Relaxed structures from a DFT study of the gas-phase ligand exchange ScCp3 + Al(CH3)3 → Sc(CH3)Cp2 + Al(CH3)2Cp

They can include metastable forms and fragments. Learned potentials proposed many of the starting structures.

A free molecule (11 C, 13 H and 1 Sc atoms, singlet), relaxed in ωB97X-D3(BJ):
25
pbc="F F F"
Sc -0.181 -0.11 -0.036
C -1.967 -1.361 -0.444
H -2.93 -0.962 -0.082
H -2.079 -1.544 -1.531
H -1.839 -2.363 0.011
C -0.147 1.207 2.036
H 0.329 0.793 2.926
C 0.487 1.999 1.047
H 1.537 2.292 1.036
C -0.478 2.326 0.062
H -0.302 2.925 -0.833
C -1.714 1.747 0.452
H -2.652 1.796 -0.102
C -1.51 1.057 1.669
H -2.264 0.485 2.212
C 1.538 -1.861 0.027
H 1.498 -2.613 0.818
C 2.22 -0.619 0.089
H 2.797 -0.245 0.935
C 2.009 0.056 -1.138
H 2.394 1.042 -1.402
C 1.196 -0.77 -1.957
H 0.847 -0.533 -2.964
C 0.912 -1.958 -1.24
H 0.299 -2.787 -1.591

The products' complex (1 Al, 18 C, 24 H and 1 Sc atoms, singlet), relaxed in ωB97X-D3(BJ):
44
pbc="F F F"
Sc -1.191 -0.631 -0.008
C -1.029 -1.732 2.191
H -0.369 -2.592 2.316
C -0.669 -0.373 2.386
H 0.316 -0.001 2.661
C -1.813 0.416 2.134
H -1.865 1.502 2.204
C -2.874 -0.446 1.757
H -3.889 -0.143 1.496
C -2.388 -1.779 1.812
H -2.96 -2.681 1.6
C -2.923 -1.905 -1.207
H -3.764 -2.32 -0.654
C -1.682 -2.545 -1.445
H -1.401 -3.545 -1.11
C -0.882 -1.667 -2.225
H 0.127 -1.864 -2.583
C -1.616 -0.481 -2.439
H -1.272 0.39 -2.993
C -2.877 -0.623 -1.8
H -3.677 0.118 -1.787
C 3.57 1.402 0.186
H 4.166 1.357 -0.728
C 2.298 2.116 0.323
H 2.123 3.062 -0.211
C 1.918 1.961 1.724
H 1.041 2.415 2.19
C 2.829 1.13 2.336
H 2.786 0.782 3.372
C 3.852 0.781 1.381
H 4.7 0.121 1.577
Al 1.083 0.885 -0.764
C -0.791 1.737 -0.474
H -0.624 2.439 0.355
H -0.741 2.32 -1.411
H -1.866 1.474 -0.416
C 1.597 1.003 -2.664
H 1.486 2.034 -3.044
H 1.029 0.349 -3.346
H 2.661 0.738 -2.787
C 1.227 -1.027 -0.053
H 1.927 -1.356 -0.84
H 0.611 -1.931 0.12
H 1.814 -0.89 0.868

An intermediate (1 Al, 18 C, 24 H and 1 Sc atoms, singlet), relaxed in ωB97X-D3(BJ):
44
pbc="F F F"
Sc -1.184 -0.031 0.198
C 0.088 -2.169 -0.067
H -0.84 -2.575 0.353
C 1.243 -1.877 0.688
H 1.325 -1.882 1.774
C 2.313 -1.642 -0.216
H 3.369 -1.615 0.072
C 1.816 -1.893 -1.549
H 2.4 -1.803 -2.465
C 0.474 -2.206 -1.458
H -0.177 -2.429 -2.302
C -0.711 1.515 2.108
H -0.146 2.432 1.939
C -2.115 1.366 2.009
H -2.825 2.157 1.772
C -2.432 0.017 2.315
H -3.431 -0.414 2.343
C -1.223 -0.666 2.579
H -1.126 -1.72 2.841
C -0.159 0.265 2.455
H 0.897 0.072 2.611
C -2.565 0.962 -1.614
H -2.364 1.985 -1.934
C -1.968 -0.21 -2.147
H -1.215 -0.247 -2.933
C -2.521 -1.32 -1.47
H -2.287 -2.368 -1.652
C -3.431 -0.84 -0.501
H -4.026 -1.454 0.175
C -3.47 0.573 -0.603
H -4.092 1.24 -0.009
Al 2.225 0.524 -0.265
C 3.4 0.971 -1.789
H 4.339 0.389 -1.76
H 2.936 0.782 -2.772
H 3.693 2.037 -1.768
C 2.934 1.141 1.48
H 2.333 1.93 1.964
H 3.938 1.571 1.314
H 3.064 0.336 2.225
C 0.495 1.473 -0.846
H 1.127 2.377 -0.743
H 0.341 1.356 -1.927
H -0.442 1.89 -0.424

The reactants' complex (1 Al, 18 C, 24 H and 1 Sc atoms, singlet), relaxed in ωB97X-D3(BJ):
44
pbc="F F F"
Sc 0.46 -0.479 -1.462
C 1.062 -2.624 -2.585
H 0.304 -3.1 -3.206
C 1.264 -2.868 -1.201
H 0.695 -3.565 -0.583
C 2.375 -2.104 -0.786
H 2.793 -2.084 0.218
C 2.811 -1.326 -1.878
H 3.644 -0.621 -1.874
C 2.014 -1.67 -3.003
H 2.131 -1.269 -4.009
C 0.949 1.488 0.16
H 1.427 2.4 -0.2
C -0.433 1.291 0.329
H -1.221 1.992 0.065
C -0.635 -0.016 0.842
H -1.597 -0.507 0.995
C 0.652 -0.596 1.065
H 0.831 -1.573 1.507
C 1.619 0.337 0.654
H 2.699 0.219 0.723
C -1.787 0.41 -2.131
H -2.535 0.554 -1.352
C -0.84 1.357 -2.571
H -0.718 2.373 -2.201
C -0.068 0.757 -3.603
H 0.74 1.236 -4.159
C -0.579 -0.537 -3.829
H -0.213 -1.246 -4.568
C -1.603 -0.779 -2.889
H -2.19 -1.695 -2.797
Al -0.985 1.009 3.09
C -1.035 -0.734 4.012
H -0.039 -1.203 4.086
H -1.402 -0.603 5.046
H -1.712 -1.462 3.532
C 0.558 2.175 3.431
H 0.539 3.105 2.84
H 1.522 1.675 3.239
H 0.562 2.469 4.497
C -2.735 1.825 2.687
H -3.406 1.152 2.124
H -3.263 2.067 3.627
H -2.657 2.769 2.119
